Relaxed structures: GaSb/AlAs0.3125Sb0.6875 on In0.125Al0.875Sb(001)

Each layer is strained to the substrate's lattice, and an alloy is one quasirandom cell.

Bulk GaSb, strained in its (001) plane (GaSb), relaxed in r2SCAN+rVV10:
{"group": "I-4m2", "cell": {"a": 4.391, "c": 6.016}, "sites": [["Ga", "2a", 0, 0, 0], ["Sb", "2d", 0, 0.5, 0.75]]}

A superlattice of the two layers (24 Al, 9 As, 24 Ga and 39 Sb atoms), relaxed in r2SCAN:
96
Lattice="8.7823 0 0 0 8.7823 0 0 0 35.4564" pbc="T T T"
Ga 0.024 4.408 0.649
Ga 4.367 4.498 0.706
Ga 0.002 8.767 0.699
Ga 4.391 8.681 0.767
Sb 2.183 4.416 2.216
Sb 6.599 4.415 2.173
Sb 2.181 8.758 2.237
Sb 6.603 8.757 2.233
Ga 2.196 2.199 3.708
Ga 6.588 2.207 3.691
Ga 6.616 6.572 3.741
Ga 2.169 6.583 3.755
Sb 4.395 2.201 5.22
Sb 8.779 2.201 5.223
Sb 4.395 6.58 5.229
Sb 8.781 6.579 5.28
Ga 4.393 0.001 6.738
Ga 4.392 4.389 6.746
Ga 8.78 0.011 6.755
Ga 0 4.378 6.765
Sb 2.199 0.004 8.264
Sb 6.583 0.004 8.263
Sb 2.2 4.386 8.265
Sb 6.583 4.386 8.264
Ga 2.198 2.198 9.783
Ga 6.584 2.196 9.778
Ga 2.196 6.583 9.777
Ga 6.586 6.585 9.772
Sb 4.396 2.2 11.29
Sb 8.778 2.2 11.292
Sb 4.395 6.581 11.29
Sb 8.778 6.581 11.291
Ga 0 0 12.796
Ga 4.391 0.003 12.788
Ga 4.403 4.388 12.813
Ga 8.771 4.39 12.819
Sb 2.201 0.005 14.295
Sb 6.581 0.002 14.299
Sb 2.2 4.387 14.309
Sb 6.582 4.387 14.36
Ga 2.196 2.19 15.819
Ga 2.209 6.593 15.798
Ga 6.571 6.619 15.841
Ga 6.584 2.161 15.857
Sb 0.02 6.619 17.302
Sb 0.018 2.163 17.357
Sb 4.37 2.164 17.365
Sb 4.369 6.615 17.362
Al 0.007 4.418 18.788
Al 4.385 4.389 18.84
Al 0.104 8.752 18.913
Al 4.279 8.78 18.957
Sb 2.172 4.406 20.33
Sb 6.612 4.412 20.328
As 2.169 8.757 20.356
Sb 6.605 8.763 20.369
Al 2.091 2.095 21.719
Al 6.712 2.213 21.83
Al 2.18 6.674 21.797
Al 6.597 6.571 21.904
As 0.047 2.198 23.177
Sb 4.364 2.199 23.154
As 0.035 6.585 23.168
As 4.353 6.579 23.151
Al 0.112 4.405 24.514
Al 4.382 8.671 24.518
Al 0.015 8.773 24.455
Al 4.272 4.496 24.575
As 2.179 4.414 25.965
Sb 6.596 4.41 25.98
Sb 2.183 8.77 25.999
Sb 6.603 8.765 25.984
Al 2.196 2.317 27.381
Al 2.181 6.474 27.405
Al 6.584 2.188 27.498
Al 6.6 6.596 27.528
Sb 0.041 2.2 28.979
Sb 4.347 2.201 28.983
Sb 0.044 6.584 28.985
Sb 4.348 6.583 28.99
Al 4.25 0.003 30.545
Al 0.007 4.404 30.489
Al 4.383 4.389 30.515
Al 0.135 8.768 30.523
Sb 6.6 8.77 31.927
Sb 2.179 4.401 32.023
Sb 6.603 4.408 32.01
As 2.175 8.766 31.994
Al 2.089 2.081 33.386
Al 6.708 2.171 33.452
Al 6.592 6.618 33.517
Al 2.186 6.691 33.452
As 0.023 2.164 34.807
Sb 4.381 2.168 34.801
As 0.014 6.619 34.783
As 4.374 6.622 34.782
